Relaxed structures: amorphous Si52H41N7 at 2.156 g/cm³

A learned potential made each cell by melting and quenching, and DFT then relaxed it at 0 K.

A cell of the glass, at a fixed density (H58N10Si73), relaxed in r2SCAN+rVV10:
141
Lattice="12.0092 0 0 0 12.0092 0 0 0 12.0092" pbc="T T T"
H 6.594 7.975 0.082
N 5.194 3.722 0.206
Si 5.589 5.463 0.275
Si 9.994 1.079 0.413
Si 6.214 2.361 0.38
Si 11.867 2.589 0.423
Si 8.466 2.759 0.37
Si 2.01 6.137 0.571
H 8.406 11.043 0.737
H 11.815 11.228 0.737
Si 11.989 4.899 0.781
Si 1.055 8.183 0.869
Si 6.932 11.071 0.877
H 4.707 8.823 0.967
H 1.936 1.817 1.127
H 2.726 3.514 1.075
Si 9.394 7.578 1.098
H 8.201 8.556 1.111
N 0.964 1.552 1.208
Si 6.165 8.905 1.161
N 2.291 11.133 1.303
Si 0.798 11.912 1.608
H 4.806 11.157 1.724
H 10.002 0.531 1.804
Si 3.986 6.039 1.806
H 5.945 1.822 1.861
H 3.276 1.336 1.966
H 6.728 11.805 2.139
Si 10.283 5.694 2.173
Si 8.912 3.854 2.333
H 6.126 5.305 2.416
H 9.701 10.421 2.419
Si 3.566 10.737 2.381
H 3.522 9.271 2.544
H 4.175 7.277 2.588
H 4.042 4.865 2.694
Si 10.205 9.073 2.774
H 2.626 3.496 2.946
H 2.189 6.095 3.043
Si 0.469 8.768 3.009
H 0.4 11.727 3.009
Si 3.296 2.203 3.159
H 7.566 6.955 3.224
Si 6.86 4.389 3.335
Si 6.758 8.206 3.3
H 8.313 11.879 3.332
Si 5.582 2.423 3.378
H 0.572 4.038 3.631
H 1.269 9.818 3.696
H 0.53 1.664 3.862
H 0.576 7.584 3.903
H 7.636 9.252 3.853
N 3.744 11.5 3.921
H 6.145 10.57 3.961
H 10.513 11.122 4.019
Si 9.486 2.586 4.163
H 5.593 7.984 4.19
N 6.186 1.106 4.286
H 2.633 1.63 4.325
Si 7.93 0.866 4.362
Si 2.351 6.046 4.524
Si 10.471 6.023 4.467
H 3.426 9.065 4.454
H 2.95 11.522 4.553
Si 5.331 11.614 4.603
H 4.727 3.764 4.707
Si 11.526 1.624 4.936
Si 0.401 4.861 4.878
Si 10 8.245 4.912
Si 3.128 8.023 5.447
Si 10.793 11.492 5.43
Si 3.615 4.4 5.465
Si 9.14 4.46 5.534
H 8.601 8.148 5.521
Si 6.919 4.928 5.591
H 1.815 0.634 5.883
H 2.754 3.25 5.853
H 5.287 11.35 6.051
H 6.345 3.705 6.237
Si 8.724 0.03 6.305
H 4.05 1.381 6.311
Si 0.084 3.201 6.51
Si 7.01 7.087 6.522
Si 11.253 9.459 6.471
H 7.186 9.342 6.613
H 11.225 6.032 6.847
Si 1.35 8.499 6.837
Si 2.89 0.691 6.917
Si 4.76 7.668 7.121
H 3.227 11.286 7.202
Si 4.185 5.441 7.401
Si 10.064 3.705 7.463
Si 7.8 10.345 7.548
Si 0.417 6.552 7.563
Si 9.096 1.633 7.91
H 7.726 4.222 7.872
H 11.231 11.447 7.938
N 2.333 1.457 8.346
Si 1.46 2.999 8.342
Si 8.661 6.988 8.261
Si 9.731 9.091 8.257
H 5.091 1.187 8.422
Si 2.112 5.196 8.402
N 4.255 8.846 8.356
N 6.463 10.957 8.495
H 11.792 7.233 8.745
N 7.563 1.762 8.778
Si 2.551 8.555 8.877
Si 10.674 0.358 8.975
Si 7.217 3.466 9.046
Si 6.299 0.608 9.06
Si 5.092 4.259 9.114
Si 10.006 5.25 9.195
Si 5.062 10.136 9.171
H 4.053 11.226 9.269
H 4.141 3.196 9.529
Si 1.658 0.445 9.615
N 0.036 0.962 9.805
H 10.656 3.109 9.844
Si 7.069 7.315 9.894
Si 1.305 10.218 9.892
Si 0.036 2.668 10.148
H 7.001 8.795 10.051
Si 4.944 6.296 10.233
Si 11.019 9.592 10.167
Si 2.398 6.548 10.25
H 8.309 10.969 10.502
Si 11.822 5.868 10.584
H 5.328 9.773 10.578
Si 8.526 4.346 10.737
Si 9.706 11.39 10.789
H 2.367 0.812 10.852
H 2.846 4.162 10.875
Si 5.757 0.372 11.347
H 3.5 1.916 11.494
H 4.334 11.997 11.512
Si 11.137 7.836 11.601
H 3.632 9.601 11.706
Si 7.735 6.195 11.824
Si 3.534 3.33 11.873
Si 2.227 9.955 12.004

A cell of the glass, at a fixed density (H58N10Si74), relaxed in r2SCAN+rVV10:
142
Lattice="12.059 0 0 0 12.059 0 0 0 12.059" pbc="T T T"
Si 4.87 4.213 0.036
Si 5.217 0.461 0.119
Si 0.063 8.647 0.055
H 9.016 9.907 0.08
Si 5.428 6.437 0.165
Si 8.226 2.427 0.289
H 1.812 3.206 0.325
H 3.51 8.712 0.278
Si 11.158 0.056 0.543
Si 7.726 9.365 0.574
H 2.27 6.67 0.771
H 11.066 3.442 0.862
Si 8.872 6.478 0.863
H 3.981 0.973 0.991
H 8.327 1.254 1.207
H 2.877 10.96 1.194
Si 6.247 10.921 1.397
Si 11.257 2.141 1.535
H 0.412 5.398 1.474
H 5.104 9.962 1.464
Si 8.36 4.336 1.561
N 0.282 8.116 1.66
Si 1.192 6.624 1.801
H 6.923 4.53 1.907
H 6.011 2.455 2.164
Si 4.909 3.487 2.227
Si 5.809 7.108 2.319
H 8.863 10.798 2.254
Si 10.345 10.883 2.345
Si 3.363 1.744 2.39
H 10.69 5.939 2.443
Si 7.963 8.015 2.429
H 2.385 4.47 2.576
Si 3.103 10.472 2.58
Si 1.108 1.716 2.683
H 10.271 2.071 2.654
H 9.061 3.935 2.801
Si 3.909 8.334 2.924
Si 11.678 9.059 2.956
H 7.506 0.759 3.529
Si 6.391 11.841 3.519
H 10.476 11.867 3.459
Si 1.938 3.624 3.729
Si 5.609 5.249 3.678
Si 4.105 0.138 3.848
Si 2.339 6.848 3.78
Si 10.587 5.811 3.917
Si 1.259 10.336 3.914
H 6.301 2.066 4.286
H 9.181 5.372 4.278
Si 0.675 0.417 4.531
Si 7.941 8.567 4.705
Si 0.016 4.285 4.834
Si 11.174 7.831 4.817
Si 7.48 4.696 5.026
Si 4.372 9.069 5.017
Si 3.895 5.776 5.129
Si 6.329 10.2 5.087
H 11.354 3.006 5.15
Si 5.857 3.099 5.238
Si 3.584 3.53 5.386
Si 9.846 9.469 5.646
Si 2.68 0.564 5.705
H 8.004 1.262 5.733
Si 1.178 7.412 5.696
Si 10.853 11.645 5.67
Si 2.233 9.421 5.841
Si 7.223 6.79 6.098
H 6.037 1.911 6.443
H 9.842 4.592 6.41
Si 4.961 7.398 6.45
Si 9.018 0.628 6.61
H 9.887 2.787 6.813
Si 0.644 5.419 6.752
Si 5.874 10.986 7.234
Si 3.024 2.209 7.294
Si 2.025 11.125 7.303
Si 10.442 5.53 7.436
Si 5.155 1.164 7.546
H 0.117 2.605 7.472
H 5.242 3.641 7.515
N 9.648 2.099 7.551
H 7.895 4.055 7.606
H 0.167 8.55 7.738
Si 9.227 9.023 7.824
Si 11.875 11.589 7.781
H 6.024 5.812 8.037
Si 8.551 6.828 8.02
N 4.302 7.989 7.995
Si 8.054 11.018 7.999
Si 2.127 4.229 8.135
H 2.533 1.211 8.382
Si 11.321 1.768 8.364
Si 8.405 3.033 8.544
Si 5.133 4.726 8.489
Si 11.331 9.458 8.526
H 2.833 10.955 8.505
H 10.604 4.594 8.6
N 3.476 5.271 8.582
Si 4.978 9.395 8.781
H 0.651 6.156 9.03
Si 3.763 6.857 9.163
H 4.339 0.274 9.275
Si 6.641 1.745 9.257
H 1.3 4.009 9.358
H 0.958 1.733 9.457
H 6.224 8.947 9.465
H 11.112 2.483 9.64
H 9.078 3.667 9.692
H 10.11 0.672 9.777
H 5.671 4.31 9.795
H 7.698 7.263 9.948
H 11.685 9.193 9.913
H 4.978 6.625 9.98
H 0.164 11.485 9.975
H 3.33 2.405 10.1
H 9.8 6.44 10.051
N 2.526 7.534 10.135
N 3.918 9.953 10.112
Si 7.544 11.849 10.064
H 10.067 10.461 10.287
Si 1.199 6.465 10.367
Si 2.024 1.813 10.475
Si 3.885 11.638 10.524
H 6.5 10.932 10.604
Si 9.677 11.779 10.848
N 2.326 0.182 10.977
H 1.639 5.244 11.06
Si 2.847 8.956 11.05
H 9.31 2.305 11.346
H 0.576 3.404 11.334
H 10.98 4.795 11.295
Si 10.552 6.228 11.321
N 11.996 7.18 11.257
Si 0.896 11.32 11.261
Si 6.13 2.427 11.376
Si 7.301 7.427 11.402
H 3.518 4.183 11.485
N 1.325 9.665 11.486
N 1.232 2.723 11.705
H 4.095 6.969 11.928
H 10.864 9.4 12.046

A cell of the glass, at a fixed density (H58N10Si74), relaxed in r2SCAN+rVV10:
142
Lattice="12.059 0 0 0 12.059 0 0 0 12.059" pbc="T T T"
Si 0.281 10.234 0.038
N 1.999 0.663 0.147
H 10.308 2.086 0.08
Si 7.671 3.363 0.299
Si 2.605 7.919 0.277
Si 7.346 7.996 0.661
Si 3.765 9.924 0.692
Si 4.217 6.426 0.778
Si 6.064 9.891 0.933
H 4.316 1.152 0.967
Si 9.321 2.007 1.173
Si 9.094 11.759 1.261
H 0.013 1.835 1.417
N 0.325 11.05 1.535
Si 0.723 3.102 1.688
Si 4.285 4.273 1.663
Si 1.768 11.971 1.67
H 9.519 4.833 1.782
Si 10.801 7.403 1.941
Si 1.039 7.485 1.922
N 3.134 10.985 1.91
H 2.139 2.779 2.003
Si 6.585 4.42 2.081
H 5.888 1.691 2.362
Si 10.947 11.097 2.482
Si 6.974 6.685 2.587
Si 7.296 11.013 2.555
Si 9.74 3.716 2.742
H 10.626 6.179 2.746
H 1.655 0.787 2.847
Si 4.694 7.291 2.866
H 1.38 8.651 3.057
Si 4.045 11.298 3.348
Si 5.906 0.616 3.396
H 11.511 1.892 3.364
Si 10.343 9.109 3.42
Si 11.887 4.106 3.534
Si 1.365 5.83 3.473
Si 3.598 5.301 3.624
Si 7.765 3.625 3.919
Si 11.001 0.706 4.042
Si 8.175 9.522 4.102
Si 4.314 9.179 4.184
H 7.624 2.194 4.256
H 3.077 11.924 4.301
H 9.584 0.956 4.411
H 10.179 6.435 4.432
H 11.254 8.675 4.524
Si 2.033 9.208 4.465
H 1.379 10.542 4.458
H 4.113 2.391 4.56
H 1.027 6.737 4.612
Si 7.245 7.494 4.722
H 1.975 2.081 4.763
H 0.078 3.419 4.821
H 7.699 4.436 5.154
H 5.958 5.774 5.209
H 8.155 10.377 5.306
N 12.017 0.465 5.414
Si 5.129 1.63 5.366
H 8.231 6.792 5.588
Si 4.669 5.143 5.664
H 9.224 11.435 5.799
Si 1.205 1.553 5.899
Si 10.392 6.138 5.859
H 11.845 10.011 6.038
H 8.126 1.331 6.065
Si 5.598 8.397 6.112
H 9.639 4.917 6.23
H 1.387 4.862 6.276
Si 1.693 7.959 6.379
H 9.507 9.076 6.36
H 3.93 10.817 6.374
Si 11.461 11.341 6.524
H 10.506 2.066 6.594
H 6.393 11.559 6.55
Si 3.886 0.206 6.742
H 0.599 2.643 6.704
Si 0.478 5.975 6.668
Si 3.778 7.028 6.731
N 9.756 11.556 6.656
Si 5.575 3.393 6.896
N 2.221 0.664 6.976
Si 9.111 1.868 7.029
H 8.647 3.287 7.115
Si 10.051 8.002 7.212
Si 6.382 10.257 7.288
H 9.282 10.975 7.345
H 2.49 3.378 7.412
H 1.593 8.973 7.476
H 11.41 8.416 7.649
H 7.802 9.97 7.639
Si 6.679 7.095 7.912
H 4.559 0.308 8.054
Si 7.081 4.797 8.137
N 12 11.611 8.12
Si 3.708 3.194 8.242
Si 1.476 0.272 8.465
H 0.336 3.944 8.708
Si 11.512 5.336 8.682
H 7.251 0.494 8.945
H 3.654 1.922 8.973
Si 3.363 6.906 9.002
Si 8.688 7.479 8.969
Si 8.643 0.999 9.12
Si 9.206 5.158 9.081
H 2.335 11.387 9.197
Si 5.342 10.207 9.342
H 3.917 10.576 9.286
H 10.907 9.562 9.388
Si 11.091 11.021 9.453
N 1.153 1.532 9.599
Si 5.329 7.917 9.608
H 10.782 2.662 9.716
H 1.086 9.089 9.722
N 9.534 11.679 9.708
H 6.302 2.091 9.801
Si 3.903 4.844 9.812
Si 0.158 2.898 9.999
H 8.634 2.03 10.183
Si 6.146 4.763 10.249
Si 1.666 7.815 10.219
H 3.984 0.676 10.595
Si 0.08 6.245 10.73
N 12.028 11.344 10.844
Si 8.901 8.573 11.039
Si 0.759 0.764 11.096
Si 5.891 2.641 11.135
Si 8.777 10.91 11.102
Si 6.488 11.151 11.11
Si 9.231 4.816 11.391
Si 5.978 6.731 11.421
H 3.583 10.609 11.441
H 6.2 0.523 11.468
H 11.769 1.764 11.491
Si 3.206 3.722 11.7
H 10.498 4.068 11.651
Si 0.93 4.287 11.739
Si 3.561 1.45 11.79
Si 10.215 6.898 11.845
H 1.664 9.808 11.909
H 11.381 9.126 12.055

A cell of the glass, at a fixed density (H58N10Si73), relaxed in r2SCAN+rVV10:
141
Lattice="12.0092 0 0 0 12.0092 0 0 0 12.0092" pbc="T T T"
H 9.178 7.753 0.082
H 3.303 8.458 0.096
Si 1.491 2.749 0.179
Si 10.377 4.627 0.229
Si 4.65 0.917 0.35
Si 4.124 7.244 0.281
Si 6.346 3.556 0.379
Si 11.204 9.496 0.43
N 3.101 5.932 0.674
Si 8.002 7.266 0.908
H 5.574 9.361 0.95
Si 9.11 10.657 0.958
Si 8.038 2.266 1.242
H 3.461 10.509 1.345
Si 0.254 4.203 1.434
H 5.868 4.509 1.428
H 5.054 7.401 1.417
H 10.009 11.765 1.438
Si 2.684 1.263 1.466
N 5.62 11.951 1.464
H 11.487 1.19 1.633
Si 4.883 10.411 1.697
Si 7.359 0.136 1.776
H 1.867 0.105 1.872
H 3.513 3.701 1.859
Si 9.214 5.621 1.946
Si 3.268 5.108 2.197
Si 0.438 9.681 2.309
H 1.832 10.204 2.284
Si 8.135 8.971 2.401
Si 11.781 2.264 2.617
H 3.213 1.89 2.69
H 6.806 9.593 2.658
H 4.462 5.673 2.868
Si 8.381 3.749 2.974
Si 1.159 5.526 3.126
H 3.269 7.734 3.164
H 10.684 0.359 3.282
H 0.952 1.858 3.408
H 5.714 7.393 3.497
Si 0.47 7.75 3.497
N 4.708 9.846 3.464
Si 10.411 6.77 3.665
H 3.838 10.324 3.75
Si 11.215 11.07 3.744
H 5.172 1.977 3.855
Si 4.489 8.082 3.92
H 3.606 3.825 3.974
Si 10.243 3.017 4.073
Si 7.69 11.838 4.094
H 3.633 11.924 4.079
Si 4.856 3.265 4.54
Si 6.841 4.456 4.538
Si 8.751 8.089 4.499
H 2.497 1.853 4.601
Si 11.424 4.913 4.658
Si 6.022 10.398 4.667
Si 9.34 10.308 4.895
Si 2.738 0.49 5.109
H 6.515 9.054 5.054
H 4.442 5.41 5.436
Si 0.775 11.294 5.377
H 2.187 4.314 5.466
Si 0.699 8.961 5.536
H 0.743 2.423 5.552
N 4.235 7.935 5.624
H 7.272 3.572 5.667
H 5.129 10.856 5.735
Si 7.767 6.292 5.752
Si 7.647 1.151 6.01
Si 0.907 3.827 6.015
Si 9.531 2.496 6.162
H 3.072 10.273 6.22
H 6.329 1.794 6.26
H 1.825 8.433 6.335
H 9.54 10.733 6.316
Si 3.976 6.402 6.413
H 0.794 6.487 6.434
H 0.174 11.788 6.649
Si 4.358 2.948 6.779
H 2.589 6.205 6.811
Si 3.845 9.165 6.798
Si 9.265 4.742 6.872
H 7.054 10.294 7.005
H 7.742 0.119 7.072
H 3.078 3.637 7.09
Si 3.786 0.77 7.17
Si 11.079 8.865 7.213
H 5.007 11.958 7.313
H 5.017 9.737 7.471
Si 0.203 6.925 7.734
Si 6.623 6.965 7.662
H 3.161 8.35 7.818
N 4.944 6.142 7.913
Si 9.095 7.947 7.86
H 10.002 11.931 7.903
Si 10.348 1.366 7.997
Si 7.126 9.158 7.956
Si 5.546 4.311 8.192
Si 0.789 3.799 8.297
H 1.773 10.805 8.255
Si 10.972 5.158 8.465
Si 7.805 4.249 8.591
Si 2.141 0.174 8.689
H 1.991 4.501 8.765
H 6.481 0.23 8.914
Si 0.383 1.658 8.979
H 4.478 11.163 9.175
Si 8.163 6.328 9.448
H 2.081 8.933 9.42
Si 10.325 9.318 9.364
Si 8.823 2.367 9.497
Si 1.484 7.586 9.53
H 4.191 8.838 9.491
H 3.85 1.967 9.649
N 4.688 4.404 9.693
Si 4.314 6.08 9.651
Si 7.517 0.543 9.93
H 0.344 10.812 9.901
N 2.678 6.387 10.019
H 2.69 0.094 10.057
Si 4.683 10.072 10.133
Si 6.91 9.52 10.24
Si 10.288 6.044 10.478
Si 4.022 3.106 10.566
Si 8.828 10.749 10.615
Si 11.573 7.921 10.814
N 5.128 6.893 10.911
Si 6.803 7.327 10.982
H 4.561 0.207 11.074
N 2.509 3.677 11.115
H 6.802 0.743 11.216
Si 11.819 1.445 11.234
H 6.855 4.412 11.285
Si 2.177 5.355 11.348
H 3.832 10.261 11.318
H 0.739 5.597 11.434
Si 0.355 11.173 11.353
Si 9.738 2.492 11.632
N 5.058 2.538 11.84
H 1.785 11.087 11.76

A cell of the glass, at a fixed density (H58N10Si74), relaxed in r2SCAN+rVV10:
142
Lattice="12.059 0 0 0 12.059 0 0 0 12.059" pbc="T T T"
Si 1.365 8.723 0.094
Si 8.747 1.703 0.185
H 8.461 9.199 0.217
Si 2.162 11.625 0.24
H 7.511 0.912 0.324
Si 2.881 1.828 0.293
Si 0.037 3.956 0.342
N 1.104 5.31 0.287
H 6.428 9.208 0.404
H 11.57 1.087 0.707
Si 0.288 6.783 0.754
Si 11.603 9.941 0.92
Si 4.906 1.055 1.136
Si 3.87 3.965 1.248
N 8.99 4.827 1.372
Si 3.113 7.892 1.368
Si 6.028 3.097 1.581
H 6.603 5.301 1.605
Si 5.516 6.326 1.617
H 8.292 7.28 1.564
H 6.553 11.28 1.602
N 9.296 2.043 1.773
Si 6.415 9.795 1.768
N 11.471 3.829 1.92
H 9.169 11.554 2.104
Si 9.809 3.592 2.22
H 0.03 6.822 2.222
Si 3.403 11.479 2.18
H 6.097 7.514 2.304
Si 8.746 6.171 2.43
Si 2.076 2.093 2.512
H 9.512 9.118 2.518
Si 3.408 5.862 2.553
Si 4.281 9.425 2.601
Si 9.187 0.75 2.906
H 10.011 6.565 3.119
Si 8.179 9.228 3.139
Si 12.026 10.263 3.126
Si 0.505 3.555 3.212
H 5.025 11.573 3.368
Si 1.505 12.036 3.365
H 7.806 5.753 3.485
H 9.557 3.802 3.672
H 10.388 0.787 3.773
Si 5.807 2.813 3.843
H 0.952 4.861 3.768
H 7.913 7.938 3.813
H 10.802 10.628 3.879
H 11.793 2.792 4.217
H 8.239 10.276 4.18
Si 7.329 1.06 4.273
Si 3.568 2.34 4.265
Si 1.047 8.791 4.537
Si 3.439 8.756 4.644
H 6.466 6.559 4.703
Si 5.742 11.544 4.665
Si 3.375 6.434 4.773
H 9.686 8.723 5.003
H 6.012 10.151 5.054
H 9.853 2.463 5.389
H 9.751 11.245 5.422
Si 0.95 0.265 5.592
H 11.605 0.771 5.629
H 7.937 1.324 5.606
Si 1.206 6.706 5.562
H 6.646 8.789 5.613
H 7.489 4.516 5.735
H 11.622 3.875 5.765
H 9.598 4.909 5.816
Si 6.193 3.802 5.894
Si 6.746 7.357 5.914
Si 2.626 3.511 6.028
Si 4.461 0.722 6.078
Si 4.316 5.042 6.33
Si 0.655 4.646 6.387
Si 9.645 8.203 6.378
H 7.534 11.08 6.422
H 10.89 7.423 6.537
Si 1.022 10.181 6.456
N 8.338 7.056 6.59
Si 8.989 11.081 6.672
Si 9.759 2.79 6.815
N 9.628 4.634 6.803
Si 3.246 9.581 6.843
Si 2.429 1.396 6.912
H 5.766 6.975 6.948
H 1.457 7.3 6.928
H 10.548 4.977 7.136
Si 5.844 1.993 7.397
N 9.433 9.565 7.415
H 9.315 0.166 7.549
H 8.548 2.353 7.501
H 11.005 2.4 7.504
H 7.061 1.177 7.649
Si 8.442 5.733 7.669
H 6.371 8.771 7.774
H 7.176 5.04 7.868
Si 4.458 11.243 7.855
Si 3.894 5.821 8.424
H 10.672 7.594 8.495
Si 3.188 8.027 8.613
Si 0.291 4.92 8.708
Si 0.727 10.544 8.717
Si 6.006 9.782 8.788
H 9.15 5.962 8.935
Si 2.503 0.016 8.957
Si 8.896 9.429 9.055
H 9.595 3.286 9.199
H 10.265 0.368 9.314
N 7.525 10.438 9.27
H 7.587 3.396 9.434
H 8.532 8.032 9.355
Si 2.403 4.42 9.516
H 6.77 6.789 9.473
Si 11.627 7.01 9.458
Si 4.955 2.061 9.578
H 11.606 2.057 9.806
Si 10.96 3.392 9.781
Si 1.275 8.529 9.798
Si 5.657 5.873 9.878
Si 11.045 11.345 9.949
H 8.189 0.795 10.023
Si 2.685 2.155 10.001
Si 6.369 3.736 10.225
N 10.02 9.96 10.233
Si 4.559 8.843 10.315
Si 7.501 11.627 10.523
Si 3.628 10.912 10.726
H 8.25 4.864 10.857
Si 5.398 0.285 11.058
N 10.7 3.964 11.39
H 9.783 0.926 11.546
H 8.447 2.896 11.467
Si 10.48 6.979 11.458
H 6.602 3.615 11.699
Si 2.727 5.184 11.68
Si 4.495 6.9 11.663
H 8.224 11.113 11.695
Si 9.386 5.052 11.773
Si 9.839 9.13 11.759
H 0.801 2.792 11.926
Si 11.996 11.966 11.978

A cell of the glass, at a fixed density (H57N9Si72), relaxed in r2SCAN+rVV10:
138
Lattice="11.932 0 0 0 11.932 0 0 0 11.932" pbc="T T T"
H 5.401 8.122 0.088
H 4.703 10.913 0.224
N 0.33 3.262 0.544
H 5.249 4.53 0.477
Si 10.868 8.032 0.511
H 3.041 0.069 0.636
Si 8.173 2.1 0.703
H 7.708 7.044 0.687
Si 7.639 10.21 0.667
H 3.022 3.521 0.864
H 4.023 6.173 0.851
Si 2.747 6.916 0.906
Si 2.048 10.929 0.87
N 1.549 5.699 1.005
H 11.312 0.928 1.101
Si 10.775 4.116 1.053
Si 1.694 4.031 1.221
H 7.298 4.761 1.16
H 5.026 2.477 1.254
Si 5.682 11.167 1.306
Si 11.827 6.179 1.416
Si 8.897 7.325 1.54
Si 6.095 1.517 1.599
Si 0.106 11.745 1.762
H 5.95 6.059 1.973
H 5.649 8.415 1.999
Si 11.126 9.692 2.131
Si 8.88 9.453 2.345
H 3.182 1.662 2.357
N 2.646 7.825 2.363
Si 9.479 2.845 2.46
Si 7.763 4.439 2.536
Si 2.742 9.542 2.62
Si 5.655 7.204 2.866
N 1.528 3.561 3.023
H 3.293 5.424 3.196
H 0.524 3.496 3.298
Si 4.77 10.439 3.296
N 5.92 1.757 3.434
Si 2.343 1.978 3.54
Si 8.678 6.287 3.545
Si 3.498 6.856 3.545
H 1.905 4.328 3.601
Si 0.05 6.713 3.646
H 4.947 1.537 3.674
Si 0.822 0.309 3.904
Si 8.995 0.948 3.9
H 6.479 1.047 3.934
H 4.192 11.696 3.903
H 1.397 6.212 4.032
Si 6.411 3.445 4.073
Si 8.288 10.692 4.108
Si 11.673 8.873 4.391
Si 1.606 10.144 4.514
H 3.269 2.405 4.614
Si 7.092 7.572 4.585
Si 10.419 5.562 4.797
Si 10.509 3.281 4.895
H 3.106 7.092 4.939
Si 6.394 9.768 4.857
Si 10.882 0.467 5.185
H 3.475 4.591 5.288
Si 10.09 10.199 5.418
Si 8.259 3.151 5.495
Si 4.911 4.42 5.614
H 4.595 1.075 5.734
H 1.098 5.339 5.665
H 4.064 8.68 5.822
Si 7.868 0.956 6.008
H 3.943 10.983 6.147
Si 6.252 6.208 6.174
Si 3.129 9.761 6.201
H 6.044 10.071 6.271
H 2.01 3.328 6.375
H 2.7 0.916 6.453
Si 5.696 1.172 6.725
H 9.072 7.551 6.654
Si 1.084 4.413 6.816
Si 10.267 6.661 6.809
Si 0.172 8.033 6.79
H 3.233 7.069 6.961
Si 7.63 4.597 7.148
Si 11.005 3.398 7.178
Si 11.55 1.191 7.281
Si 5.74 3.334 7.504
Si 9.163 9.832 7.485
H 2.734 9.541 7.616
Si 1.844 0.818 7.663
Si 1.999 7.039 7.785
H 5.488 10.997 7.812
H 4.064 11.766 7.772
Si 8.345 0.04 8.008
N 5.055 11.914 8.002
H 3.153 3.471 8.147
N 1.637 5.386 8.132
Si 9.637 4.951 8.196
Si 6.298 7.256 8.176
H 5.749 8.65 8.167
H 2.097 11.412 8.254
H 7.758 7.344 8.415
Si 11.267 9.288 8.488
Si 10.465 11.707 8.624
H 5.054 3.59 8.777
H 3.918 5.656 8.767
H 0.484 10.13 8.963
Si 2.558 2.495 9.073
H 2.348 7.665 9.081
H 7.687 2.489 9.562
Si 5.009 6.056 9.681
N 1.197 3.29 9.83
Si 1.366 5.007 9.771
H 2.397 9.892 9.803
Si 5.17 0.209 9.852
H 4.578 9.122 10.016
Si 7.336 11.406 9.979
H 4.07 11.219 10.211
H 0.188 5.707 10.336
H 6.853 8.044 10.312
Si 9.194 5.039 10.398
Si 10.06 8.774 10.413
H 2.566 5.389 10.545
Si 7.766 9.187 10.535
Si 4.258 2.215 10.589
H 10.834 2.157 10.646
Si 7.658 3.37 10.776
Si 10.522 11.046 10.805
H 8.786 6.367 10.903
Si 4.456 7.939 10.898
Si 0.327 2.382 10.998
Si 5.505 4.179 10.99
H 0.518 8.875 10.962
H 1.057 1.094 11.066
Si 1.904 9.366 11.092
H 10.412 4.653 11.239
H 11.914 11.237 11.272
N 2.827 7.97 11.508
Si 8.693 0.095 11.728
H 3.583 1.68 11.8
